Relaxed structures from a DFT study of these cases:
- the reaction Mo(CO)6 → MoC6O6(NH2)* (in which the surface's Si-N bond parts, with what it took from the surface in brackets) at a full inhibitor layer of hexafluoroacetylacetone (enol) (bound by Hhfac + NH2* → C5HO2F6* + NH3; 1.7 per nm²), less one molecule per cell, on amorphous Si3N4 with 4.3 NH2 and 4.3 NH per nm²
- Mo(CO)6 adsorbed on a full inhibitor layer of hexafluoroacetylacetone (enol) (bound by Hhfac + NH2* → C5HO2F6* + NH3; 1.7 per nm²), less one molecule per cell, on amorphous Si3N4 with 4.3 NH2 and 4.3 NH per nm²
- the reaction [C5HF6O2]* + Mo(CO)6 → [C5HF6O2]Mo(CO)5* + CO at a full inhibitor layer of hexafluoroacetylacetone (enol) (bound by Hhfac + NH2* → C5HO2F6* + NH3; 1.7 per nm²), less one molecule per cell, on amorphous Si3N4 with 4.3 NH2 and 4.3 NH per nm²
- the reaction Mo(CO)6 → Mo(CO)5* + CO at a full inhibitor layer of hexafluoroacetylacetone (enol) (bound by Hhfac + NH2* → C5HO2F6* + NH3; 1.7 per nm²), less one molecule per cell, on amorphous Si3N4 with 4.3 NH2 and 4.3 NH per nm²
- the reaction Mo(CO)6 → Mo(CO)5* + CO at a full inhibitor layer of hexafluoroacetylacetone (enol) (bound by Hhfac + NH2* → C5HO2F6* + NH3; 1.7 per nm²) on amorphous Si3N4 with 4.3 NH2 and 4.3 NH per nm²
- the reaction [C5HF6O2]* + Mo(CO)6 → [C5HF6O2]Mo(CO)5* + CO at a full inhibitor layer of hexafluoroacetylacetone (enol) (bound by Hhfac + NH2* → C5HO2F6* + NH3; 1.7 per nm²) on amorphous Si3N4 with 4.3 NH2 and 4.3 NH per nm²
- Mo(CO)6 adsorbed on a full inhibitor layer of hexafluoroacetylacetone (enol) (bound by Hhfac + NH2* → C5HO2F6* + NH3; 1.7 per nm²) on amorphous Si3N4 with 4.3 NH2 and 4.3 NH per nm²
- the reaction Mo(CO)6 → MoC6O6(NH2)* (in which the surface's Si-N bond parts, with what it took from the surface in brackets) at a full inhibitor layer of hexafluoroacetylacetone (enol) (bound by Hhfac + NH2* → C5HO2F6* + NH3; 1.7 per nm²) on amorphous Si3N4 with 4.3 NH2 and 4.3 NH per nm²

They can include metastable forms and reference structures, such as a clean host or a free molecule. Learned potentials proposed many of the starting structures, and made any amorphous part.

A slab (C16F12H26MoN44O10Si31), relaxed in r2SCAN+rVV10 with the first 39 atoms held:
140
Lattice="10.7284 0 0 0.5929 10.8538 0 0 0 30" pbc="T T F"
H 2.188 4.547 6
H 5.754 2.33 6.18
H 10.494 4.261 6.169
H 3.997 7.335 6.398
H 6.981 8.052 6.418
H 3.483 2.948 6.589
H 6.258 10.457 6.727
H 5.228 4.859 6.786
Si 1.007 4.577 6.898
H 1.956 8.568 7.009
H 10.335 1.802 7.178
N 3.734 6.919 7.282
Si 5.192 1.868 7.478
N 3.711 2.662 7.536
N 8.811 6.255 7.483
H 2.967 10.382 7.474
N 5.474 0.144 7.553
H 8.732 0.884 7.606
H 11.187 8.916 7.608
N 0.959 6.191 7.706
Si 7.428 7.49 7.714
N 8.138 0.096 7.828
Si 4.791 5.75 7.882
Si 2.231 7.385 7.867
N 10.335 8.554 8.019
N 1.193 3.546 8.275
Si 10.277 6.88 8.401
N 3.258 10.443 8.433
Si 10.619 2.415 8.501
N 6.178 6.616 8.522
Si 6.697 0.455 8.707
N 6.376 2.136 8.839
Si 2.889 3.427 8.774
Si 9.291 9.658 8.783
Si 8.696 4.95 8.914
N 7.897 8.588 8.904
N 9.094 3.269 8.985
N 3.942 4.813 9.137
N 2.371 7.853 9.543
Si 2.26 0.798 9.614
N 0.535 1.128 9.557
Si 3.48 9.262 9.635
Si 7.501 3.026 9.838
N 9.8 5.971 9.782
N 7.27 4.736 9.882
N 3.082 2.26 9.994
N 4.98 8.647 10.033
Si 6.642 8.917 10.036
Si 6.42 6.192 10.209
N 7.101 10.528 10.35
N 9.64 10.497 10.326
Si 3.913 5.103 10.825
N 3.417 10.564 10.814
Si 10.525 0.244 10.893
Si 1.95 7.071 11.117
N 7.053 7.581 11.078
N 5.009 6.293 11.232
N 2.29 5.349 11.283
Si 10.035 5.732 11.434
N 7.807 2.452 11.451
Si 8.416 10.326 11.524
Si 3.665 2.451 11.618
N 4.628 3.803 11.605
Si 4.691 7.941 11.632
N 0.958 9.66 11.616
N 10.524 4.101 11.766
N 11.094 7.044 11.792
N 4.755 1.272 12.234
N 3.031 7.994 12.152
N 10.502 1.346 12.26
Si 9.446 2.765 12.261
Si 4.395 10.71 12.252
Si 1.43 4.244 12.38
N 8.936 8.84 12.407
N 2.208 2.689 12.548
H 5.103 4.025 12.475
N 8.681 5.956 12.459
Si 7.945 7.46 12.492
Si 10.629 8.57 12.475
Si 6.473 1.779 12.559
N 5.284 9.27 12.617
Si 2.142 9.364 12.848
N 7.402 0.389 12.903
Si 1.3 1.375 13.168
H 8.567 5.255 13.185
N 2.955 10.832 13.321
H 5.461 9.126 13.603
N 6.235 2.891 13.821
H 7.93 10.709 13.759
N 9.099 3.23 13.895
O 6.952 7.403 13.884
N 0.873 8.848 13.892
N 1.313 4.795 14.005
H 6.997 3.442 14.187
H 1.039 5.754 14.176
F 4.633 5.887 14.232
H 9.943 3.626 14.309
H 5.397 2.885 14.386
H 8.78 2.487 14.507
H 2.075 4.523 14.614
O 0.765 1.66 14.748
H 0.91 8.24 14.695
C 6.784 6.612 14.912
O 9.72 7 14.959
O 3.452 2.807 15.213
C 5.298 6.468 15.239
F 4.765 7.696 15.419
C 7.695 6.006 15.717
C 9.117 6.246 15.697
O 7.793 9.465 15.759
C 1.041 1.248 15.949
F 9.457 0.688 15.967
C 3.353 2.098 16.2
F 5.072 5.762 16.347
H 7.306 5.371 16.501
C 10.599 0.534 16.643
F 5.33 0.865 16.58
C 2.192 1.386 16.656
F 9.827 4.166 16.661
C 9.92 5.501 16.802
F 0.475 5.84 16.779
F 0.701 10.072 16.76
C 7.679 9.303 16.886
F 5.424 2.996 16.966
C 4.636 1.926 17.053
H 2.222 0.94 17.64
F 10.407 1.011 17.886
F 9.43 5.805 18.02
F 4.384 1.702 18.352
O 4.316 9.65 18.453
C 5.437 9.514 18.632
C 6.963 7.181 18.937
Mo 7.438 9.178 18.917
C 7.254 0.341 18.971
O 7.472 1.46 18.991
O 6.647 6.085 18.989
C 9.438 8.734 19.149
O 10.539 8.472 19.284
C 7.18 9.226 20.956
O 7.034 9.275 22.086

A slab (C16F12H26MoN44O10Si31), relaxed in r2SCAN+rVV10 with the first 39 atoms held:
140
Lattice="10.7284 0 0 0.5929 10.8538 0 0 0 30" pbc="T T F"
H 2.188 4.547 6
H 5.754 2.33 6.18
H 10.494 4.261 6.169
H 3.997 7.335 6.398
H 6.981 8.052 6.418
H 3.483 2.948 6.589
H 6.258 10.457 6.727
H 5.228 4.859 6.786
Si 1.007 4.577 6.898
H 1.956 8.568 7.009
H 10.335 1.802 7.178
N 3.734 6.919 7.282
Si 5.192 1.868 7.478
N 3.711 2.662 7.536
N 8.811 6.255 7.483
H 2.967 10.382 7.474
N 5.474 0.144 7.553
H 8.732 0.884 7.606
H 11.187 8.916 7.608
N 0.959 6.191 7.706
Si 7.428 7.49 7.714
N 8.138 0.096 7.828
Si 4.791 5.75 7.882
Si 2.231 7.385 7.867
N 10.335 8.554 8.019
N 1.193 3.546 8.275
Si 10.277 6.88 8.401
N 3.258 10.443 8.433
Si 10.619 2.415 8.501
N 6.178 6.616 8.522
Si 6.697 0.455 8.707
N 6.376 2.136 8.839
Si 2.889 3.427 8.774
Si 9.291 9.658 8.783
Si 8.696 4.95 8.914
N 7.897 8.588 8.904
N 9.094 3.269 8.985
N 3.942 4.813 9.137
N 2.371 7.853 9.543
Si 2.26 0.798 9.613
N 0.534 1.128 9.556
Si 3.483 9.26 9.631
Si 7.501 3.026 9.841
N 9.797 5.973 9.784
N 7.271 4.736 9.884
N 3.071 2.265 10.003
N 4.982 8.643 10.026
Si 6.643 8.916 10.037
Si 6.421 6.192 10.21
N 7.101 10.527 10.348
N 9.639 10.505 10.325
Si 3.916 5.102 10.826
N 3.421 10.561 10.805
Si 10.526 0.25 10.895
Si 1.949 7.068 11.114
N 7.057 7.58 11.079
N 5.011 6.293 11.231
N 2.29 5.348 11.279
Si 10.027 5.735 11.438
N 7.806 2.459 11.46
Si 8.416 10.328 11.521
Si 3.666 2.458 11.626
N 4.633 3.806 11.61
Si 4.691 7.94 11.626
N 0.955 9.66 11.607
N 10.518 4.103 11.768
N 11.092 7.045 11.793
N 3.032 7.99 12.147
N 4.759 1.271 12.218
Si 4.402 10.71 12.238
N 10.514 1.351 12.265
Si 9.449 2.768 12.274
Si 1.425 4.256 12.382
N 8.938 8.845 12.406
H 5.096 4.019 12.491
N 8.676 5.962 12.474
Si 7.942 7.469 12.5
Si 10.631 8.574 12.474
Si 6.471 1.78 12.559
N 2.222 2.711 12.585
N 5.285 9.27 12.605
Si 2.147 9.364 12.828
N 7.4 0.387 12.901
Si 1.314 1.38 13.177
H 8.575 5.271 13.21
N 2.958 10.828 13.294
H 5.457 9.133 13.592
N 6.217 2.884 13.83
H 7.915 10.705 13.753
N 9.105 3.221 13.915
O 6.937 7.441 13.889
N 0.886 8.854 13.887
N 1.273 4.85 13.987
H 0.959 5.804 14.112
H 6.999 3.393 14.216
H 9.941 3.629 14.334
F 4.691 5.806 14.263
H 8.797 2.466 14.518
H 5.474 2.683 14.488
H 2.031 4.645 14.621
H 0.933 8.228 14.676
O 0.826 1.657 14.775
O 9.671 7.136 14.918
C 6.768 6.703 14.958
C 5.282 6.491 15.249
O 3.704 1.814 15.264
F 4.66 7.682 15.341
F 9.414 0.299 15.563
F 5.939 10.441 15.554
C 9.098 6.459 15.749
C 0.957 0.913 15.844
C 7.686 6.191 15.815
C 3.419 0.891 16.002
C 2.102 0.485 16.429
F 5.07 5.832 16.393
C 10.337 0.598 16.483
C 4.623 0.098 16.578
O 2.599 4.074 16.578
H 7.317 5.61 16.65
F 9.935 4.49 16.807
F 0.481 6.246 16.826
C 9.943 5.832 16.888
F 9.896 1.687 17.149
F 5.43 0.912 17.269
H 2.611 10.664 17.268
F 4.871 9.931 17.372
F 10.997 10.441 17.355
C 2.557 4.097 17.718
F 9.454 6.167 18.094
O 5.646 4.965 19.529
C 4.547 4.675 19.635
O 1.747 7.247 19.599
C 2.038 6.146 19.67
O 3.326 1.056 19.758
C 3.06 2.167 19.779
O 10.192 3.362 19.84
C 0.567 3.648 19.81
Mo 2.564 4.158 19.756
C 2.638 4.243 21.814
O 2.688 4.294 22.952

A slab (C16F12H26MoN44O10Si31), relaxed in r2SCAN+rVV10 with the first 39 atoms held:
140
Lattice="10.7284 0 0 0.5929 10.8538 0 0 0 30" pbc="T T F"
H 2.188 4.547 6
H 5.754 2.33 6.18
H 10.494 4.261 6.169
H 3.997 7.335 6.398
H 6.981 8.052 6.418
H 3.483 2.948 6.589
H 6.258 10.457 6.727
H 5.228 4.859 6.786
Si 1.007 4.577 6.898
H 1.956 8.568 7.009
H 10.335 1.802 7.178
N 3.734 6.919 7.282
Si 5.192 1.868 7.478
N 3.711 2.662 7.536
N 8.811 6.255 7.483
H 2.967 10.382 7.474
N 5.474 0.144 7.553
H 8.732 0.884 7.606
H 11.187 8.916 7.608
N 0.959 6.191 7.706
Si 7.428 7.49 7.714
N 8.138 0.096 7.828
Si 4.791 5.75 7.882
Si 2.231 7.385 7.867
N 10.335 8.554 8.019
N 1.193 3.546 8.275
Si 10.277 6.88 8.401
N 3.258 10.443 8.433
Si 10.619 2.415 8.501
N 6.178 6.616 8.522
Si 6.697 0.455 8.707
N 6.376 2.136 8.839
Si 2.889 3.427 8.774
Si 9.291 9.658 8.783
Si 8.696 4.95 8.914
N 7.897 8.588 8.904
N 9.094 3.269 8.985
N 3.942 4.813 9.137
N 2.371 7.853 9.543
Si 2.259 0.797 9.613
N 0.535 1.125 9.551
Si 3.482 9.261 9.632
Si 7.5 3.027 9.84
N 9.8 5.971 9.785
N 7.27 4.737 9.882
N 3.073 2.263 9.999
N 4.982 8.646 10.026
Si 6.642 8.918 10.036
Si 6.422 6.194 10.21
N 7.102 10.529 10.348
N 9.64 10.499 10.324
Si 3.916 5.103 10.826
N 3.418 10.562 10.809
Si 10.525 0.247 10.889
Si 1.95 7.071 11.117
N 7.055 7.583 11.08
N 5.011 6.294 11.228
N 2.293 5.351 11.288
Si 10.033 5.737 11.439
N 7.803 2.46 11.458
Si 8.417 10.327 11.522
Si 3.667 2.456 11.621
N 4.632 3.805 11.606
Si 4.693 7.941 11.625
N 0.956 9.666 11.617
N 10.526 4.109 11.783
N 11.095 7.047 11.797
N 3.034 7.995 12.147
N 4.758 1.272 12.22
N 10.505 1.355 12.248
Si 4.401 10.711 12.243
Si 9.445 2.771 12.268
Si 1.435 4.256 12.394
N 8.941 8.845 12.408
H 5.099 4.018 12.484
N 8.675 5.961 12.464
Si 7.945 7.469 12.498
Si 10.633 8.574 12.48
Si 6.47 1.78 12.56
N 2.222 2.704 12.575
N 5.284 9.27 12.606
Si 2.149 9.367 12.837
N 7.4 0.388 12.901
Si 1.298 1.383 13.163
H 8.574 5.268 13.2
N 2.957 10.838 13.306
H 5.476 9.131 13.589
N 6.213 2.885 13.829
H 7.926 10.709 13.756
N 9.09 3.223 13.905
O 6.958 7.438 13.896
N 0.891 8.847 13.893
N 1.324 4.812 14.019
H 6.982 3.416 14.209
H 1.05 5.77 14.195
F 4.692 5.817 14.189
H 9.929 3.61 14.336
H 8.759 2.473 14.502
H 5.437 2.742 14.462
H 2.066 4.529 14.645
O 0.772 1.687 14.738
H 0.938 8.216 14.678
C 6.785 6.643 14.923
O 9.706 7.065 14.935
C 5.299 6.437 15.211
F 5.809 10.84 15.176
F 9.422 0.212 15.414
O 3.538 2.185 15.395
F 4.7 7.634 15.367
C 7.7 6.072 15.745
C 9.116 6.339 15.711
C 0.897 0.967 15.827
C 3.328 1.147 15.993
C 4.575 0.289 16.321
F 5.078 5.721 16.315
C 10.277 0.533 16.386
C 2.051 0.638 16.443
O 7.902 9.311 16.437
H 7.325 5.445 16.541
F 9.893 4.311 16.703
C 9.932 5.645 16.833
F 0.474 6.037 16.822
F 4.879 9.989 16.938
F 5.434 0.97 17.094
F 9.722 1.549 17.08
F 10.976 10.342 17.222
H 2.616 10.793 17.266
C 7.911 9.317 17.58
F 9.413 5.944 18.042
O 6.721 6.311 19.411
C 7.177 7.353 19.507
O 10.967 8.21 19.485
C 9.885 8.568 19.532
Mo 7.946 9.253 19.627
C 8.053 0.332 19.723
O 8.418 1.411 19.786
C 6.042 10.005 19.761
O 4.989 10.434 19.865
C 8.015 9.103 21.677
O 8.061 9.013 22.813

A slab (C16F12H26MoN44O10Si31), relaxed in r2SCAN+rVV10 with the first 39 atoms held:
140
Lattice="10.7284 0 0 0.5929 10.8538 0 0 0 30" pbc="T T F"
H 2.188 4.547 6
H 5.754 2.33 6.18
H 10.494 4.261 6.169
H 3.997 7.335 6.398
H 6.981 8.052 6.417
H 3.483 2.948 6.589
H 6.258 10.457 6.727
H 5.228 4.859 6.786
Si 1.007 4.577 6.898
H 1.956 8.568 7.009
H 10.335 1.802 7.178
N 3.734 6.919 7.282
Si 5.192 1.868 7.478
N 3.711 2.662 7.536
N 8.811 6.255 7.483
H 2.967 10.382 7.474
N 5.474 0.144 7.553
H 8.732 0.884 7.606
H 11.187 8.916 7.608
N 0.959 6.191 7.706
Si 7.428 7.49 7.714
N 8.138 0.096 7.828
Si 4.791 5.75 7.882
Si 2.231 7.385 7.867
N 10.335 8.554 8.019
N 1.193 3.546 8.275
Si 10.277 6.88 8.401
N 3.258 10.443 8.433
Si 10.619 2.415 8.501
N 6.178 6.616 8.522
Si 6.697 0.455 8.707
N 6.376 2.136 8.839
Si 2.889 3.427 8.774
Si 9.291 9.658 8.783
Si 8.696 4.95 8.914
N 7.897 8.588 8.904
N 9.094 3.269 8.985
N 3.942 4.813 9.137
N 2.371 7.853 9.543
N 0.544 1.132 9.544
Si 2.267 0.802 9.611
Si 3.485 9.262 9.627
Si 7.501 3.028 9.85
N 9.791 5.973 9.791
N 7.276 4.743 9.891
N 3.062 2.276 10.017
N 4.985 8.644 10.012
Si 6.642 8.923 10.035
Si 6.428 6.199 10.216
N 7.11 10.531 10.339
N 9.657 10.517 10.307
Si 3.934 5.086 10.832
N 3.43 10.562 10.794
Si 10.547 0.253 10.881
Si 1.966 7.068 11.113
N 7.036 7.599 11.107
N 5.011 6.291 11.221
N 2.321 5.348 11.345
Si 10.013 5.748 11.45
N 7.812 2.474 11.467
Si 8.437 10.337 11.496
Si 3.675 2.459 11.639
N 4.669 3.789 11.596
Si 4.697 7.938 11.61
N 0.982 9.658 11.571
N 10.51 4.122 11.817
N 11.108 7.041 11.771
N 3.04 7.986 12.142
N 4.765 1.261 12.203
Si 4.408 10.707 12.227
N 10.553 1.339 12.255
Si 9.474 2.737 12.3
Si 1.431 4.271 12.413
Si 10.653 8.579 12.418
N 8.974 8.864 12.364
H 5.127 4.015 12.475
N 8.7 6.049 12.518
Si 7.928 7.541 12.53
Si 6.487 1.759 12.568
N 2.234 2.743 12.627
N 5.277 9.257 12.597
Si 2.162 9.371 12.809
N 7.414 0.368 12.866
Si 1.337 1.379 13.203
H 8.542 5.444 13.309
N 2.972 10.827 13.276
H 5.267 9.105 13.596
H 8.019 10.734 13.746
N 0.882 8.846 13.848
N 6.203 2.744 13.903
H 0.676 5.849 13.915
N 9.282 2.934 13.98
O 7.083 7.612 14.01
N 1.211 4.991 14.053
O 5.034 5.315 14.157
H 6.928 3.266 14.362
H 8.856 3.734 14.42
H 9.057 2.1 14.504
H 5.41 2.543 14.501
H 0.532 4.36 14.49
H 1.004 8.202 14.615
O 0.95 1.624 14.819
C 4.098 5.226 14.815
O 7.794 5.072 15.04
F 9.554 0.161 15.246
C 6.855 7.762 15.286
F 5.848 9.963 15.269
O 3.724 1.815 15.423
C 9.966 6.943 15.412
O 3.544 8.526 15.377
C 3.075 7.477 15.518
F 7.985 9.799 15.498
C 1.024 0.775 15.825
C 6.822 9.205 15.808
C 7.193 5.458 16.031
Mo 2.494 5.636 16.001
C 6.724 6.788 16.228
O 9.509 7.634 16.178
C 10.386 0.295 16.287
C 3.39 1.121 16.364
C 2.118 0.461 16.546
C 1.886 3.89 16.945
F 11.039 9.984 16.938
F 9.833 1.203 17.114
F 7.893 3.451 17.071
F 5.774 3.902 17.075
F 6.681 9.244 17.125
F 5.628 1.119 17.194
C 7.002 4.438 17.177
H 6.426 7.078 17.223
C 1.212 6.495 17.326
H 2.586 10.66 17.396
C 3.682 5.898 17.532
C 4.354 1.035 17.579
O 1.491 3.103 17.671
O 0.689 7.016 18.205
F 4.787 10.755 18.279
F 4.105 2.061 18.41
F 7.126 4.997 18.381
O 4.363 6.094 18.441

A slab (C15F12H26MoN44O9Si31), relaxed in r2SCAN+rVV10 with the first 39 atoms held:
138
Lattice="10.7284 0 0 0.5929 10.8538 0 0 0 30" pbc="T T F"
H 2.188 4.547 6
H 5.754 2.33 6.18
H 10.494 4.261 6.169
H 3.997 7.335 6.398
H 6.981 8.052 6.417
H 3.483 2.948 6.589
H 6.258 10.457 6.727
H 5.228 4.859 6.786
Si 1.007 4.577 6.898
H 1.956 8.568 7.009
H 10.335 1.802 7.178
N 3.734 6.919 7.282
Si 5.192 1.868 7.478
N 3.711 2.662 7.536
N 8.811 6.255 7.483
H 2.967 10.382 7.474
N 5.474 0.144 7.553
H 8.732 0.884 7.606
H 11.187 8.916 7.608
N 0.959 6.191 7.706
Si 7.428 7.49 7.714
N 8.138 0.096 7.828
Si 4.791 5.75 7.882
Si 2.231 7.385 7.867
N 10.335 8.554 8.019
N 1.193 3.546 8.275
Si 10.277 6.88 8.401
N 3.258 10.443 8.433
Si 10.619 2.415 8.501
N 6.178 6.616 8.522
Si 6.697 0.455 8.707
N 6.376 2.136 8.839
Si 2.889 3.427 8.774
Si 9.291 9.658 8.783
Si 8.696 4.95 8.914
N 7.897 8.588 8.904
N 9.094 3.269 8.985
N 3.942 4.813 9.137
N 2.371 7.853 9.543
N 0.547 1.133 9.545
Si 2.27 0.803 9.611
Si 3.486 9.263 9.628
Si 7.501 3.028 9.848
N 9.786 5.976 9.788
N 7.278 4.743 9.898
N 3.069 2.276 10.015
N 4.985 8.639 10.017
Si 6.644 8.919 10.041
Si 6.425 6.199 10.217
N 7.11 10.53 10.339
N 9.66 10.519 10.304
Si 3.931 5.086 10.833
N 3.432 10.563 10.795
Si 10.552 0.248 10.88
Si 1.963 7.069 11.107
N 7.04 7.591 11.112
N 5.01 6.289 11.23
N 2.313 5.347 11.329
Si 10.012 5.747 11.445
N 7.811 2.47 11.463
Si 8.438 10.341 11.492
Si 3.676 2.457 11.639
N 4.661 3.795 11.613
Si 4.69 7.937 11.616
N 0.985 9.653 11.571
N 10.5 4.11 11.78
N 11.105 7.043 11.758
N 3.033 7.982 12.146
N 4.761 1.258 12.209
Si 4.402 10.703 12.233
N 10.551 1.333 12.254
Si 9.472 2.73 12.285
Si 1.42 4.258 12.378
Si 10.646 8.58 12.409
N 8.971 8.868 12.352
H 5.104 4.025 12.5
Si 7.934 7.546 12.538
Si 6.487 1.757 12.57
N 2.226 2.738 12.613
N 8.74 6.07 12.557
N 5.273 9.255 12.596
Si 2.15 9.36 12.825
N 7.416 0.367 12.865
Si 1.334 1.378 13.202
H 8.478 5.411 13.274
N 2.963 10.82 13.283
H 5.3 9.102 13.595
H 0.662 5.877 13.778
N 0.853 8.838 13.848
H 8.046 10.745 13.75
N 6.209 2.741 13.902
N 9.297 2.939 13.967
N 1.153 5.008 13.995
O 7.083 7.627 14.012
H 6.916 3.281 14.367
H 8.827 3.718 14.4
H 0.431 4.403 14.4
H 9.099 2.1 14.494
H 5.397 2.565 14.48
O 4.961 5.178 14.467
H 0.923 8.226 14.647
O 0.965 1.647 14.817
O 7.79 5.026 15.031
C 3.99 5.192 15.079
F 6.027 10.004 15.194
F 9.605 0.213 15.255
C 7.001 7.796 15.309
O 3.716 1.918 15.375
O 3.618 8.477 15.385
C 3.02 7.492 15.505
F 8.149 9.801 15.552
C 1.065 0.819 15.837
C 6.952 9.243 15.805
Mo 2.249 5.712 15.982
C 7.355 5.488 16.071
C 10.443 0.292 16.296
C 3.418 1.242 16.342
C 6.998 6.851 16.281
C 0.472 6.539 16.536
C 2.17 0.552 16.56
O 10.189 7.024 16.789
F 11.122 9.941 16.869
F 7.761 3.362 17.039
C 1.684 4 16.989
F 5.672 1.324 17.114
F 6.734 9.322 17.111
F 9.888 1.133 17.187
C 7.198 4.542 17.284
H 6.807 7.17 17.294
H 2.665 10.762 17.422
C 4.409 1.215 17.534
F 5.893 4.354 17.533
O 1.385 3.194 17.743
C 3.128 6.128 17.695
F 4.301 0.097 18.267
F 4.149 2.257 18.341
F 7.761 5.067 18.38
O 3.671 6.373 18.681

A slab (C16F12H26MoN44O10Si31), relaxed in r2SCAN+rVV10 with the first 39 atoms held:
140
Lattice="10.7284 0 0 0.5929 10.8538 0 0 0 30" pbc="T T F"
H 2.188 4.547 6
H 5.754 2.33 6.18
H 10.494 4.261 6.169
H 3.997 7.335 6.398
H 6.981 8.052 6.417
H 3.483 2.948 6.589
H 6.258 10.457 6.727
H 5.228 4.859 6.786
Si 1.007 4.577 6.898
H 1.956 8.568 7.009
H 10.335 1.802 7.178
N 3.734 6.919 7.282
Si 5.192 1.868 7.478
N 3.711 2.662 7.536
N 8.811 6.255 7.483
H 2.967 10.382 7.474
N 5.474 0.144 7.553
H 8.732 0.884 7.606
H 11.187 8.916 7.608
N 0.959 6.191 7.706
Si 7.428 7.49 7.714
N 8.138 0.096 7.828
Si 4.791 5.75 7.882
Si 2.231 7.385 7.867
N 10.335 8.554 8.019
N 1.193 3.546 8.275
Si 10.277 6.88 8.401
N 3.258 10.443 8.433
Si 10.619 2.415 8.501
N 6.178 6.616 8.522
Si 6.697 0.455 8.707
N 6.376 2.136 8.839
Si 2.889 3.427 8.774
Si 9.291 9.658 8.783
Si 8.696 4.95 8.914
N 7.897 8.588 8.904
N 9.094 3.269 8.985
N 3.942 4.813 9.137
N 2.371 7.853 9.543
N 0.55 1.14 9.544
Si 2.267 0.796 9.608
Si 3.486 9.26 9.633
Si 7.497 3.027 9.847
N 9.787 5.971 9.795
N 7.275 4.741 9.895
N 3.077 2.265 9.996
N 4.986 8.645 10.024
Si 6.644 8.924 10.041
Si 6.424 6.2 10.217
N 7.109 10.535 10.337
N 9.65 10.546 10.296
Si 3.931 5.091 10.829
N 3.43 10.564 10.8
Si 10.538 0.264 10.872
Si 1.965 7.073 11.109
N 7.028 7.596 11.114
N 5.005 6.293 11.222
N 2.31 5.344 11.315
N 7.792 2.462 11.469
Si 10.013 5.77 11.462
Si 8.437 10.35 11.497
Si 3.682 2.445 11.603
N 4.649 3.794 11.61
Si 4.708 7.943 11.629
N 0.982 9.677 11.567
N 11.11 7.056 11.749
N 10.501 4.131 11.83
N 3.042 7.992 12.138
N 4.752 1.258 12.206
N 10.518 1.363 12.238
Si 4.386 10.709 12.248
Si 9.432 2.757 12.291
Si 1.42 4.249 12.343
N 8.986 8.865 12.303
Si 10.656 8.586 12.408
H 5.128 3.992 12.487
N 8.701 6.046 12.548
Si 7.947 7.549 12.527
Si 6.466 1.743 12.565
N 2.227 2.721 12.568
N 5.27 9.278 12.613
Si 2.15 9.367 12.815
N 7.398 0.361 12.888
Si 1.304 1.381 13.168
H 8.611 5.373 13.3
N 2.939 10.837 13.289
H 5.512 9.176 13.59
N 0.877 8.833 13.839
H 7.916 10.687 13.751
N 6.173 2.79 13.875
N 9.07 3.153 13.924
O 1.262 4.918 13.905
F 5.701 5.67 13.976
O 7.177 7.858 13.994
H 3.343 3.653 14.104
H 6.966 3.267 14.278
H 9.831 3.621 14.403
H 8.752 2.392 14.512
H 5.535 2.429 14.577
H 0.987 8.155 14.579
O 0.866 1.763 14.74
N 3.204 4.339 14.839
C 2.074 5.006 14.964
F 9.488 0.172 15.092
C 6.348 5.931 15.12
C 6.772 7.377 15.147
F 7.427 5.129 15.186
O 3.665 1.7 15.363
O 9.589 7.12 15.507
H 3.84 4.316 15.616
O 3.595 8.34 15.557
C 0.84 0.995 15.815
O 7.432 10.233 15.758
C 10.602 6.799 15.949
C 2.837 7.599 16.01
F 5.552 5.598 16.142
C 10.161 0.549 16.184
C 6.758 8.018 16.329
C 3.226 1.196 16.379
C 1.887 0.7 16.609
C 7.301 9.338 16.564
F 9.478 1.573 16.731
Mo 1.608 6.184 16.799
F 10.763 10.393 17.053
H 6.428 7.454 17.19
F 5.333 1.659 17.376
H 1.699 0.132 17.51
C 4.161 1.079 17.603
C 0.604 4.579 17.585
C 3.194 5.447 17.853
F 4.966 10.632 17.89
C 7.816 9.521 18.021
O 10.84 3.658 18.052
F 8.912 8.754 18.184
F 8.132 10.78 18.282
C 1.188 7.377 18.385
O 4.03 5.017 18.511
F 3.604 1.649 18.682
F 6.91 9.106 18.922
O 0.966 8.097 19.25
